Relaxed structures from a DFT study of O on C's site at the Si core of the basal 30° Shockley partial in SiC (P63mc)

They can include metastable forms and reference structures, such as a clean host or a free molecule. Learned potentials proposed many of the starting structures, and made any amorphous part.

The defect in the perfect supercell (C447OSi448), relaxed in r2SCAN:
896
Lattice="18.6574 -20.1532 -1.5388 18.6574 20.1532 1.5388 0 0 12.3107" pbc="T T T"
O 18.355 -18.687 -1.046
C 17.785 -15.817 -0.031
Si 16 -15.137 -0.005
Si 21.33 -15.097 -0.015
C 16.002 -13.242 0
C 21.326 -13.212 -0.005
Si 14.221 -12.603 0.002
Si 19.547 -12.59 -0.004
Si 24.877 -12.594 -0.008
C 14.219 -10.706 0.001
C 19.547 -10.696 -0.002
C 24.877 -10.699 -0.005
Si 10.663 -10.078 0.001
Si 15.993 -10.077 0
Si 21.324 -10.073 -0.004
Si 26.654 -10.077 -0.003
C 10.661 -8.189 0
C 15.992 -8.188 -0.001
C 21.323 -8.185 -0.002
C 26.654 -8.188 -0.001
Si 7.107 -7.558 0
Si 12.438 -7.558 0
Si 17.769 -7.556 -0.002
Si 23.1 -7.555 -0.002
Si 28.43 -7.558 0.001
C 7.106 -5.663 -0.001
C 12.437 -5.663 -0.001
C 17.768 -5.661 -0.001
C 23.1 -5.661 0
C 28.431 -5.664 0.004
Si 5.329 -5.039 0
Si 10.66 -5.039 -0.001
Si 15.991 -5.038 -0.001
Si 21.323 -5.037 0
Si 26.654 -5.039 0.003
Si 31.983 -5.044 0.006
C 10.659 -3.15 -0.003
C 26.654 -3.15 0.004
C 31.984 -3.154 0.007
C 5.326 -3.15 -0.002
C 15.991 -3.15 -0.001
C 21.323 -3.149 0.001
Si 3.549 -2.518 0.002
Si 8.882 -2.519 -0.004
Si 14.214 -2.519 -0.002
Si 19.546 -2.519 0
Si 24.878 -2.519 0.003
Si 30.208 -2.521 0.007
C 35.49 -0.693 0.031
C 3.545 -0.622 -0.003
C 8.881 -0.624 -0.007
C 14.214 -0.625 -0.003
C 19.546 -0.624 0
C 24.878 -0.624 0.003
C 30.211 -0.625 0.008
Si 21.324 -0.001 0.001
Si 26.656 -0.001 0.005
Si 31.989 -0.003 0.011
Si 17.685 -17.714 0.14
C 2.566 1.904 1.444
Si 20.414 -17.635 1.503
C 15.106 -15.745 1.544
C 20.436 -15.74 1.519
Si 18.662 -15.135 1.523
C 13.329 -13.229 1.542
C 18.655 -13.24 1.527
C 23.988 -13.226 1.529
Si 16.883 -12.601 1.537
Si 22.213 -12.588 1.531
C 11.551 -10.702 1.54
C 16.882 -10.704 1.537
C 22.214 -10.695 1.535
Si 13.329 -10.079 1.539
Si 18.658 -10.075 1.536
Si 23.99 -10.074 1.534
C 7.996 -8.189 1.539
C 13.327 -8.19 1.538
C 18.657 -8.187 1.537
C 23.989 -8.186 1.537
C 29.318 -8.19 1.54
Si 9.773 -7.558 1.539
Si 15.103 -7.557 1.538
Si 20.434 -7.555 1.536
Si 25.765 -7.556 1.538
C 9.771 -5.663 1.538
C 15.103 -5.662 1.538
C 20.434 -5.661 1.538
C 25.765 -5.662 1.541
C 31.095 -5.666 1.545
Si 7.994 -5.039 1.537
Si 13.326 -5.039 1.537
Si 18.657 -5.037 1.538
Si 23.988 -5.038 1.54
Si 29.319 -5.041 1.544
C 7.993 -3.15 1.535
C 13.325 -3.15 1.537
C 29.319 -3.152 1.545
C 18.657 -3.149 1.538
C 23.989 -3.149 1.541
Si 6.216 -2.518 1.535
Si 11.548 -2.52 1.536
Si 16.88 -2.519 1.538
Si 22.212 -2.518 1.54
Si 27.542 -2.52 1.544
C 6.213 -0.623 1.53
C 11.548 -0.625 1.534
C 16.88 -0.624 1.537
C 22.212 -0.624 1.54
C 27.543 -0.625 1.544
Si 2.638 0.008 1.52
Si 7.991 0 1.531
Si 13.325 -0.002 1.535
Si 18.658 -0.001 1.538
Si 23.99 -0.001 1.542
Si 29.32 -0.003 1.547
C 7.99 1.888 1.527
C 13.326 1.887 1.535
C 18.658 1.887 1.539
C 23.991 1.888 1.542
C 29.324 1.886 1.546
Si 4.388 2.522 1.494
Si 9.768 2.519 1.531
Si 15.103 2.518 1.537
Si 20.435 2.518 1.54
Si 25.768 2.518 1.544
Si 31.103 2.517 1.548
C 4.438 4.416 1.522
C 9.771 4.413 1.532
C 15.103 4.412 1.538
C 20.436 4.413 1.541
C 25.768 4.413 1.543
C 31.101 4.412 1.544
Si 7.994 5.038 1.529
Si 13.326 5.035 1.536
Si 18.658 5.035 1.54
Si 23.991 5.036 1.542
Si 29.323 5.036 1.544
C 7.996 6.927 1.532
C 13.327 6.924 1.537
C 18.658 6.924 1.54
C 23.99 6.925 1.541
C 29.322 6.925 1.542
Si 11.55 7.555 1.535
Si 16.881 7.554 1.539
Si 22.213 7.555 1.541
Si 27.544 7.556 1.542
C 11.55 9.45 1.537
C 16.881 9.448 1.541
C 22.212 9.45 1.541
C 27.543 9.451 1.541
Si 13.326 10.072 1.539
Si 18.658 10.071 1.541
Si 23.989 10.074 1.54
C 13.326 11.96 1.542
C 18.657 11.959 1.543
C 23.988 11.963 1.539
Si 15.102 12.588 1.543
Si 20.434 12.591 1.541
C 15.102 14.482 1.546
C 20.433 14.485 1.542
Si 18.655 15.102 1.546
C 18.645 -18.284 1.604
Si 32.863 -2.532 1.553
C 0.891 -0.689 1.594
C 32.854 -0.639 1.56
Si 34.62 -0.027 1.569
C 34.591 1.869 1.595
C 18.649 16.992 1.557
Si 16.854 17.589 1.554
Si 18.589 20.003 1.658
C 5.301 1.891 3.042
Si 17.762 -17.638 3.114
C 17.769 -15.743 3.071
Si 15.993 -15.117 3.081
Si 21.323 -15.115 3.061
C 15.994 -13.228 3.078
C 21.324 -13.225 3.066
Si 14.217 -12.597 3.08
Si 19.546 -12.599 3.067
Si 24.878 -12.595 3.068
C 14.217 -10.702 3.079
C 19.546 -10.702 3.071
C 24.878 -10.7 3.072
Si 10.663 -10.078 3.079
Si 15.993 -10.078 3.076
Si 21.323 -10.075 3.072
Si 26.654 -10.077 3.074
C 10.661 -8.189 3.078
C 15.992 -8.189 3.076
C 21.322 -8.186 3.075
C 26.654 -8.188 3.077
Si 7.108 -7.558 3.078
Si 12.438 -7.558 3.077
Si 17.768 -7.556 3.075
Si 23.1 -7.555 3.076
Si 28.43 -7.559 3.079
C 7.106 -5.663 3.077
C 12.437 -5.663 3.076
C 17.768 -5.661 3.076
C 23.1 -5.661 3.078
C 28.43 -5.664 3.082
Si 5.329 -5.04 3.077
Si 10.66 -5.039 3.076
Si 15.991 -5.038 3.076
Si 21.323 -5.037 3.077
Si 26.654 -5.039 3.08
Si 31.981 -5.046 3.087
C 10.659 -3.151 3.075
C 26.654 -3.15 3.082
C 31.979 -3.158 3.092
C 5.327 -3.149 3.075
C 15.991 -3.15 3.076
C 21.323 -3.149 3.078
Si 3.55 -2.518 3.075
Si 8.882 -2.519 3.073
Si 14.214 -2.519 3.075
Si 19.546 -2.518 3.077
Si 24.877 -2.519 3.08
Si 30.203 -2.523 3.087
C 3.541 -0.617 3.062
C 8.881 -0.625 3.07
C 14.214 -0.625 3.074
C 19.547 -0.624 3.078
C 24.878 -0.624 3.081
C 30.2 -0.629 3.09
C 35.53 -0.639 3.099
Si 5.319 0.003 3.063
Si 10.659 -0.001 3.071
Si 15.991 -0.001 3.076
Si 21.324 -0.001 3.079
Si 26.655 -0.001 3.083
Si 31.973 -0.007 3.097
C 10.659 1.887 3.069
C 15.992 1.887 3.076
C 21.325 1.888 3.079
C 26.657 1.887 3.083
C 31.964 1.882 3.102
Si 7.09 2.519 3.057
Si 12.436 2.518 3.073
Si 17.769 2.518 3.078
Si 23.102 2.518 3.081
Si 28.434 2.518 3.086
Si 33.728 2.514 3.117
C 7.104 4.414 3.066
C 12.437 4.412 3.074
C 17.769 4.412 3.078
C 23.102 4.413 3.081
C 28.434 4.412 3.083
Si 5.328 5.037 3.063
Si 10.66 5.036 3.072
Si 15.992 5.035 3.077
Si 21.325 5.036 3.08
Si 26.657 5.036 3.082
Si 31.986 5.037 3.083
C 10.661 6.925 3.073
C 15.992 6.923 3.078
C 21.324 6.924 3.08
C 26.656 6.925 3.081
Si 8.885 7.557 3.071
Si 14.215 7.554 3.076
Si 19.547 7.554 3.079
Si 24.879 7.556 3.08
Si 30.21 7.556 3.08
C 14.215 9.448 3.078
C 19.547 9.448 3.08
C 8.885 9.452 3.074
C 24.878 9.451 3.079
Si 10.661 10.074 3.076
Si 15.992 10.07 3.08
Si 21.324 10.072 3.08
Si 26.654 10.075 3.079
C 15.991 11.958 3.083
C 21.323 11.961 3.08
Si 12.438 12.592 3.081
Si 17.768 12.587 3.083
Si 23.101 12.591 3.079
C 17.767 14.481 3.086
C 23.102 14.484 3.078
Si 15.986 15.097 3.091
Si 21.326 15.102 3.081
C 15.98 16.98 3.099
C 21.327 16.985 3.08
Si 19.551 17.591 3.108
C 18.662 -18.267 4.623
Si 20.437 -17.633 4.589
C 15.106 -15.74 4.623
C 20.437 -15.737 4.599
Si 18.661 -15.111 4.606
C 13.329 -13.227 4.62
C 18.66 -13.223 4.609
C 23.99 -13.224 4.605
Si 16.883 -12.594 4.615
Si 22.213 -12.592 4.605
C 11.551 -10.702 4.618
C 16.882 -10.7 4.615
C 22.213 -10.697 4.609
Si 13.328 -10.077 4.617
Si 18.659 -10.075 4.611
Si 23.989 -10.075 4.611
C 7.996 -8.189 4.617
C 13.327 -8.189 4.616
C 18.658 -8.186 4.613
C 23.989 -8.186 4.614
C 29.318 -8.19 4.618
Si 9.773 -7.558 4.617
Si 15.104 -7.557 4.615
Si 20.434 -7.554 4.614
Si 25.765 -7.557 4.616
C 9.772 -5.663 4.615
C 15.103 -5.662 4.615
C 20.434 -5.66 4.615
C 25.765 -5.662 4.619
C 31.094 -5.667 4.625
Si 7.995 -5.039 4.615
Si 13.325 -5.039 4.615
Si 18.657 -5.037 4.615
Si 23.988 -5.037 4.617
Si 29.318 -5.041 4.623
C 7.993 -3.15 4.613
C 13.325 -3.15 4.614
C 29.317 -3.153 4.625
C 18.657 -3.149 4.616
C 23.989 -3.149 4.619
Si 6.216 -2.518 4.612
Si 11.548 -2.519 4.613
Si 16.88 -2.519 4.615
Si 22.212 -2.518 4.617
Si 27.541 -2.52 4.622
Si 32.87 -2.525 4.629
C 0.888 -0.638 4.644
C 6.213 -0.623 4.604
C 11.547 -0.625 4.611
C 16.88 -0.625 4.615
C 22.212 -0.624 4.618
C 27.541 -0.626 4.624
C 32.868 -0.63 4.632
Si 2.662 -0.001 4.609
Si 7.99 0 4.606
Si 13.325 -0.002 4.613
Si 18.657 -0.001 4.616
Si 23.99 -0.001 4.62
Si 29.316 -0.003 4.628
Si 34.644 -0.006 4.638
C 2.659 1.888 4.582
C 7.987 1.888 4.598
C 13.326 1.887 4.612
C 18.658 1.887 4.617
C 23.991 1.888 4.621
C 29.315 1.886 4.63
C 34.641 1.884 4.643
Si 4.435 2.519 4.592
Si 9.768 2.518 4.605
Si 15.103 2.518 4.614
Si 20.435 2.518 4.618
Si 25.769 2.518 4.623
Si 31.087 2.517 4.637
C 4.441 4.414 4.602
C 9.771 4.413 4.609
C 15.103 4.412 4.615
C 20.436 4.412 4.618
C 25.768 4.413 4.621
C 31.098 4.412 4.625
Si 7.995 5.037 4.606
Si 13.326 5.035 4.613
Si 18.658 5.035 4.617
Si 23.991 5.036 4.62
Si 29.321 5.037 4.623
C 7.997 6.926 4.609
C 13.327 6.924 4.614
C 18.658 6.924 4.618
C 23.99 6.925 4.619
C 29.321 6.926 4.62
Si 11.55 7.555 4.613
Si 16.881 7.554 4.617
Si 22.213 7.555 4.619
Si 27.544 7.557 4.62
C 11.549 9.45 4.615
C 16.881 9.448 4.619
C 22.212 9.45 4.619
C 27.543 9.451 4.618
Si 13.326 10.072 4.617
Si 18.658 10.071 4.62
Si 23.989 10.073 4.619
C 13.325 11.96 4.62
C 18.657 11.959 4.622
C 23.989 11.962 4.618
Si 15.102 12.587 4.623
Si 20.435 12.589 4.62
C 15.1 14.479 4.628
C 20.434 14.483 4.62
Si 18.654 15.098 4.629
C 18.651 16.981 4.639
Si 16.876 17.617 4.632
Si 18.653 20.128 4.656
C 17.776 -15.734 6.144
Si 21.329 -15.11 6.137
C 21.327 -13.22 6.142
Si 19.552 -12.584 6.144
Si 24.879 -12.593 6.145
C 19.549 -10.692 6.149
C 24.878 -10.698 6.149
Si 21.325 -10.07 6.148
C 3.553 -0.625 6.148
C 8.88 -0.624 6.147
Si 5.329 0.001 6.144
Si 10.658 -0.001 6.149
C 5.333 1.889 6.13
C 10.659 1.887 6.145
Si 7.108 2.519 6.139
Si 12.436 2.518 6.149
C 7.109 4.415 6.144
Si 5.332 5.04 6.14
Si 10.661 5.036 6.149
Si 8.885 7.557 6.148
Si 17.778 -17.629 6.15
Si 15.999 -15.113 6.158
C 15.995 -13.224 6.156
Si 14.218 -12.595 6.158
C 14.216 -10.7 6.156
Si 10.663 -10.078 6.157
Si 15.993 -10.075 6.154
Si 26.654 -10.077 6.151
C 10.661 -8.189 6.156
C 15.992 -8.187 6.154
C 21.324 -8.183 6.152
C 26.654 -8.188 6.155
Si 7.108 -7.558 6.156
Si 12.438 -7.557 6.155
Si 17.769 -7.556 6.153
Si 23.101 -7.554 6.153
Si 28.43 -7.558 6.157
C 7.107 -5.663 6.155
C 12.437 -5.662 6.154
C 17.768 -5.661 6.154
C 23.1 -5.66 6.155
C 28.43 -5.664 6.16
Si 5.33 -5.04 6.155
Si 10.66 -5.039 6.154
Si 15.991 -5.038 6.154
Si 21.323 -5.037 6.155
Si 26.653 -5.039 6.159
Si 31.983 -5.043 6.164
C 5.329 -3.151 6.153
C 10.659 -3.15 6.152
C 26.654 -3.15 6.161
C 31.983 -3.154 6.167
C 15.991 -3.15 6.154
C 21.323 -3.149 6.156
Si 3.553 -2.52 6.155
Si 8.881 -2.519 6.151
Si 14.214 -2.519 6.153
Si 19.546 -2.518 6.155
Si 24.877 -2.519 6.158
Si 30.207 -2.521 6.164
C 14.214 -0.625 6.152
C 19.546 -0.624 6.155
C 24.878 -0.624 6.16
C 30.208 -0.626 6.166
C 35.538 -0.628 6.173
Si 0 -0.003 6.176
Si 15.991 -0.001 6.153
Si 21.324 -0.001 6.157
Si 26.655 -0.001 6.163
Si 31.984 -0.003 6.171
C 15.992 1.887 6.154
C 21.324 1.888 6.157
C 26.657 1.888 6.165
C 31.985 1.886 6.173
Si 17.769 2.518 6.155
Si 23.102 2.519 6.159
Si 28.434 2.518 6.169
Si 33.76 2.518 6.18
C 12.438 4.412 6.151
C 17.769 4.412 6.156
C 23.102 4.413 6.159
C 28.434 4.413 6.163
Si 15.992 5.035 6.155
Si 21.324 5.036 6.157
Si 26.657 5.037 6.161
Si 31.987 5.037 6.163
C 10.662 6.925 6.151
C 15.992 6.923 6.155
C 21.324 6.924 6.157
C 26.656 6.925 6.159
Si 14.215 7.554 6.154
Si 19.547 7.554 6.157
Si 24.879 7.556 6.158
Si 30.209 7.557 6.159
C 14.215 9.448 6.156
C 19.547 9.449 6.158
C 8.885 9.452 6.151
C 24.878 9.45 6.158
Si 10.661 10.074 6.154
Si 15.992 10.07 6.158
Si 21.324 10.072 6.158
Si 26.655 10.075 6.157
C 15.991 11.958 6.161
C 21.323 11.961 6.159
Si 12.437 12.592 6.16
Si 17.768 12.588 6.162
Si 23.1 12.593 6.157
C 17.766 14.48 6.167
C 23.099 14.488 6.156
Si 15.99 15.106 6.166
Si 21.323 15.11 6.157
C 15.989 16.995 6.171
C 21.323 16.999 6.156
Si 19.545 17.622 6.172
C 18.691 -18.262 7.644
Si 20.462 -17.631 7.644
Si 18.655 -20.139 7.711
C 15.115 -15.738 7.7
C 20.443 -15.732 7.675
Si 18.67 -15.088 7.669
C 13.331 -13.228 7.697
C 18.666 -13.207 7.681
C 23.991 -13.221 7.682
Si 16.883 -12.589 7.693
Si 22.216 -12.583 7.679
C 11.551 -10.702 7.696
C 16.882 -10.695 7.693
C 22.214 -10.691 7.686
Si 13.327 -10.076 7.695
Si 18.659 -10.073 7.69
Si 23.99 -10.073 7.688
C 7.996 -8.189 7.695
C 13.327 -8.187 7.694
C 18.658 -8.185 7.692
C 23.989 -8.185 7.692
C 29.319 -8.19 7.696
Si 9.773 -7.558 7.694
Si 15.104 -7.556 7.693
Si 20.435 -7.554 7.692
Si 25.766 -7.556 7.694
C 9.772 -5.663 7.693
C 15.103 -5.662 7.693
C 20.434 -5.66 7.693
C 25.765 -5.662 7.697
C 31.095 -5.665 7.701
Si 7.995 -5.039 7.693
Si 13.325 -5.039 7.693
Si 18.657 -5.037 7.693
Si 23.988 -5.037 7.695
Si 29.318 -5.04 7.7
C 13.325 -3.15 7.692
C 29.319 -3.151 7.702
C 7.993 -3.15 7.691
C 18.657 -3.149 7.694
C 23.988 -3.149 7.697
Si 6.216 -2.518 7.691
Si 11.547 -2.519 7.691
Si 16.88 -2.519 7.693
Si 22.212 -2.518 7.695
Si 27.543 -2.519 7.7
Si 32.873 -2.52 7.705
C 0.891 -0.625 7.716
C 6.214 -0.624 7.686
C 11.547 -0.624 7.689
C 16.88 -0.624 7.693
C 22.212 -0.624 7.696
C 27.545 -0.624 7.701
C 32.877 -0.625 7.708
Si 2.667 0.002 7.688
Si 7.993 0 7.686
Si 13.324 -0.001 7.69
Si 18.657 -0.001 7.694
Si 23.989 -0.001 7.698
Si 29.324 -0.001 7.706
Si 34.654 0 7.712
C 2.684 1.89 7.652
C 7.999 1.889 7.678
C 13.325 1.887 7.69
C 18.658 1.887 7.694
C 23.99 1.888 7.699
C 29.33 1.888 7.71
C 34.662 1.889 7.713
Si 4.454 2.522 7.669
Si 9.774 2.519 7.684
Si 15.102 2.518 7.692
Si 20.435 2.518 7.696
Si 25.767 2.519 7.701
Si 31.113 2.519 7.716
C 4.447 4.417 7.678
C 9.774 4.413 7.687
C 15.103 4.412 7.693
C 20.435 4.412 7.696
C 25.768 4.413 7.699
C 31.102 4.413 7.703
Si 7.998 5.039 7.683
Si 13.326 5.035 7.691
Si 18.658 5.035 7.695
Si 23.99 5.037 7.698
Si 29.324 5.036 7.701
C 7.997 6.927 7.686
C 13.326 6.924 7.692
C 18.658 6.924 7.696
C 23.99 6.925 7.697
C 29.322 6.925 7.698
Si 11.55 7.555 7.691
Si 16.881 7.554 7.695
Si 22.213 7.555 7.697
Si 27.545 7.556 7.697
C 16.881 9.448 7.696
C 22.213 9.45 7.697
C 11.55 9.45 7.693
C 27.543 9.451 7.696
Si 13.326 10.072 7.695
Si 18.658 10.072 7.698
Si 23.989 10.074 7.696
C 13.326 11.961 7.698
C 18.658 11.96 7.7
C 23.988 11.963 7.696
Si 15.103 12.591 7.7
Si 20.434 12.593 7.697
C 15.102 14.485 7.704
C 20.434 14.488 7.698
Si 18.656 15.109 7.704
C 18.656 16.997 7.71
Si 16.88 17.629 7.708
Si 17.978 -17.536 9.213
C 17.777 -15.671 9.202
Si 15.998 -15.1 9.228
Si 21.34 -15.086 9.204
C 15.991 -13.214 9.234
C 21.33 -13.205 9.215
Si 14.217 -12.591 9.235
Si 19.548 -12.588 9.227
Si 24.877 -12.593 9.224
C 14.215 -10.698 9.233
C 19.546 -10.694 9.231
C 24.877 -10.698 9.228
Si 10.663 -10.078 9.235
Si 15.992 -10.075 9.233
Si 21.324 -10.072 9.228
Si 26.654 -10.077 9.23
C 10.662 -8.189 9.233
C 15.992 -8.186 9.232
C 21.323 -8.184 9.23
C 26.654 -8.188 9.232
Si 7.107 -7.558 9.234
Si 12.438 -7.558 9.233
Si 17.769 -7.555 9.231
Si 23.1 -7.555 9.231
Si 28.43 -7.558 9.235
C 7.105 -5.662 9.232
C 12.437 -5.663 9.232
C 17.768 -5.661 9.232
C 23.1 -5.66 9.233
C 28.43 -5.663 9.238
Si 5.328 -5.038 9.233
Si 10.66 -5.039 9.232
Si 15.991 -5.038 9.232
Si 21.323 -5.037 9.233
Si 26.654 -5.038 9.236
Si 31.984 -5.041 9.24
C 10.659 -3.15 9.23
C 31.985 -3.151 9.243
C 5.326 -3.149 9.232
C 15.991 -3.15 9.232
C 21.323 -3.149 9.234
C 26.654 -3.15 9.238
Si 3.549 -2.515 9.234
Si 8.882 -2.519 9.229
Si 14.214 -2.519 9.231
Si 19.546 -2.519 9.233
Si 24.877 -2.518 9.236
Si 30.21 -2.519 9.241
C 3.543 -0.621 9.233
C 8.881 -0.624 9.226
C 14.214 -0.625 9.23
C 19.546 -0.624 9.233
C 24.879 -0.624 9.237
C 30.216 -0.623 9.244
Si 5.327 0.003 9.226
Si 10.659 -0.001 9.228
Si 15.991 -0.001 9.231
Si 21.323 -0.001 9.234
Si 26.656 0 9.239
Si 31.996 0.001 9.249
C 5.345 1.891 9.207
C 10.659 1.888 9.226
C 15.991 1.887 9.231
C 21.324 1.888 9.235
C 26.658 1.888 9.24
Si 7.115 2.52 9.216
Si 12.437 2.518 9.229
Si 17.769 2.518 9.233
Si 23.101 2.519 9.237
Si 28.437 2.519 9.243
C 7.112 4.416 9.221
C 12.438 4.412 9.23
C 17.769 4.412 9.233
C 23.101 4.413 9.236
C 28.434 4.413 9.24
Si 5.337 5.043 9.216
Si 10.661 5.037 9.227
Si 15.992 5.035 9.232
Si 21.324 5.036 9.235
Si 26.657 5.037 9.238
Si 31.993 5.035 9.24
C 10.661 6.925 9.229
C 15.992 6.923 9.233
C 21.324 6.924 9.235
C 26.656 6.926 9.236
Si 8.885 7.557 9.227
Si 14.215 7.554 9.232
Si 19.547 7.555 9.235
Si 24.879 7.556 9.236
Si 30.211 7.556 9.236
C 14.215 9.449 9.233
C 19.547 9.449 9.236
C 8.884 9.452 9.229
C 24.878 9.451 9.235
Si 10.661 10.074 9.232
Si 15.993 10.072 9.235
Si 21.324 10.074 9.236
Si 26.655 10.075 9.235
C 15.993 11.96 9.237
C 21.323 11.963 9.236
Si 12.438 12.593 9.237
Si 17.769 12.592 9.239
Si 23.1 12.595 9.235
C 17.769 14.489 9.243
C 23.099 14.49 9.233
Si 15.991 15.11 9.242
Si 21.322 15.113 9.235
C 15.992 17 9.246
C 21.322 17.002 9.235
Si 19.546 17.634 9.246
C 35.543 -0.625 9.251
C 32.02 1.89 9.259
Si 33.819 2.52 9.275
Si 20.364 -17.531 10.571
C 20.462 -15.667 10.744
C 2.707 1.894 10.704
Si 4.459 2.526 10.742
C 15.113 -15.742 10.769
Si 18.671 -15.106 10.75
C 13.331 -13.229 10.774
C 18.656 -13.217 10.773
C 23.988 -13.223 10.763
Si 16.882 -12.592 10.772
Si 22.213 -12.587 10.763
C 11.552 -10.702 10.774
C 16.88 -10.697 10.772
C 22.212 -10.694 10.767
Si 13.328 -10.078 10.773
Si 18.658 -10.073 10.77
Si 23.989 -10.074 10.767
C 7.996 -8.189 10.772
C 13.327 -8.189 10.772
C 18.657 -8.185 10.77
C 23.989 -8.186 10.77
C 29.319 -8.19 10.773
Si 9.773 -7.558 10.772
Si 15.104 -7.557 10.771
Si 20.434 -7.555 10.77
Si 25.765 -7.556 10.771
C 9.771 -5.663 10.771
C 15.103 -5.662 10.771
C 20.434 -5.66 10.771
C 25.765 -5.662 10.774
C 31.095 -5.666 10.777
Si 7.994 -5.039 10.771
Si 13.326 -5.039 10.771
Si 18.657 -5.038 10.771
Si 23.988 -5.037 10.773
Si 29.319 -5.04 10.776
C 13.325 -3.15 10.77
C 29.32 -3.151 10.778
C 7.993 -3.15 10.769
C 18.657 -3.149 10.771
C 23.989 -3.149 10.774
Si 6.216 -2.518 10.769
Si 11.548 -2.519 10.769
Si 16.88 -2.519 10.771
Si 22.212 -2.518 10.773
Si 27.543 -2.519 10.777
Si 32.876 -2.519 10.782
C 0.856 -0.575 10.835
C 6.214 -0.623 10.765
C 11.548 -0.625 10.767
C 16.88 -0.624 10.77
C 22.212 -0.624 10.773
C 27.546 -0.624 10.777
C 32.888 -0.618 10.786
Si 2.66 0.017 10.776
Si 7.992 0.001 10.765
Si 13.325 -0.001 10.768
Si 18.657 -0.001 10.771
Si 23.99 -0.001 10.775
Si 29.323 -0.001 10.78
Si 34.676 0.006 10.797
C 7.993 1.889 10.762
C 13.325 1.887 10.768
C 18.658 1.887 10.772
C 23.99 1.888 10.775
C 29.329 1.888 10.781
C 34.774 1.903 10.826
Si 9.771 2.519 10.765
Si 15.103 2.518 10.77
Si 20.435 2.518 10.773
Si 25.768 2.519 10.777
Si 31.11 2.517 10.785
C 4.451 4.421 10.751
C 9.773 4.413 10.766
C 15.103 4.412 10.771
C 20.435 4.413 10.774
C 25.768 4.413 10.777
C 31.102 4.412 10.778
Si 7.996 5.038 10.763
Si 13.326 5.036 10.769
Si 18.658 5.035 10.773
Si 23.99 5.037 10.775
Si 29.324 5.036 10.778
C 7.996 6.927 10.765
C 13.326 6.924 10.77
C 18.658 6.924 10.773
C 23.99 6.925 10.774
C 29.323 6.925 10.775
Si 11.55 7.555 10.768
Si 16.881 7.554 10.772
Si 22.213 7.555 10.774
Si 27.545 7.556 10.775
C 11.55 9.45 10.77
C 16.881 9.448 10.774
C 22.212 9.45 10.774
C 27.544 9.451 10.774
Si 13.326 10.072 10.772
Si 18.658 10.072 10.774
Si 23.989 10.075 10.774
C 13.326 11.96 10.775
C 18.658 11.961 10.776
C 23.988 11.964 10.774
Si 15.102 12.589 10.775
Si 20.434 12.594 10.775
C 15.101 14.482 10.777
C 20.433 14.49 10.775
Si 18.658 15.115 10.782
C 18.658 17.01 10.789
Si 16.88 17.633 10.785
Si 5.323 0.003 12.302
Si 10.659 -0.001 12.305
Si 15.991 -0.001 12.309
C 5.321 1.891 12.291
C 10.659 1.887 12.304
C 15.992 1.887 12.309
C 21.324 1.888 12.312
C 26.658 1.888 12.316
C 32.004 1.886 12.32
Si 7.101 2.521 12.3
Si 12.436 2.518 12.307
Si 17.769 2.518 12.311
Si 23.102 2.519 12.314
Si 28.436 2.518 12.317
Si 33.792 2.517 12.325
C 7.106 4.415 12.301
C 12.437 4.412 12.308
C 17.769 4.412 12.311
C 23.102 4.413 12.314
C 28.434 4.413 12.316
Si 5.33 5.041 12.296
Si 10.66 5.037 12.305
Si 15.992 5.035 12.31
Si 21.324 5.036 12.313
Si 26.657 5.037 12.315
Si 31.992 5.035 12.315
C 10.661 6.925 12.307
C 15.992 6.924 12.311
C 21.324 6.924 12.313
C 26.656 6.925 12.314
Si 8.884 7.557 12.305
Si 14.215 7.554 12.309
Si 19.547 7.555 12.312
Si 24.879 7.556 12.313
Si 30.211 7.556 12.314
C 14.215 9.449 12.311
C 19.547 9.449 12.313
C 8.884 9.452 12.307
C 24.878 9.451 12.312
Si 10.661 10.074 12.309
Si 15.992 10.071 12.312
Si 21.324 10.073 12.313
Si 26.655 10.075 12.312
C 15.992 11.96 12.314
C 21.323 11.962 12.313
Si 12.438 12.592 12.314
Si 17.769 12.59 12.315
Si 23.098 12.596 12.312
C 17.768 14.484 12.317
C 23.096 14.493 12.311
Si 15.988 15.1 12.314
Si 21.318 15.117 12.314
C 15.987 16.983 12.315
C 21.313 17.012 12.315
Si 19.536 17.645 12.334
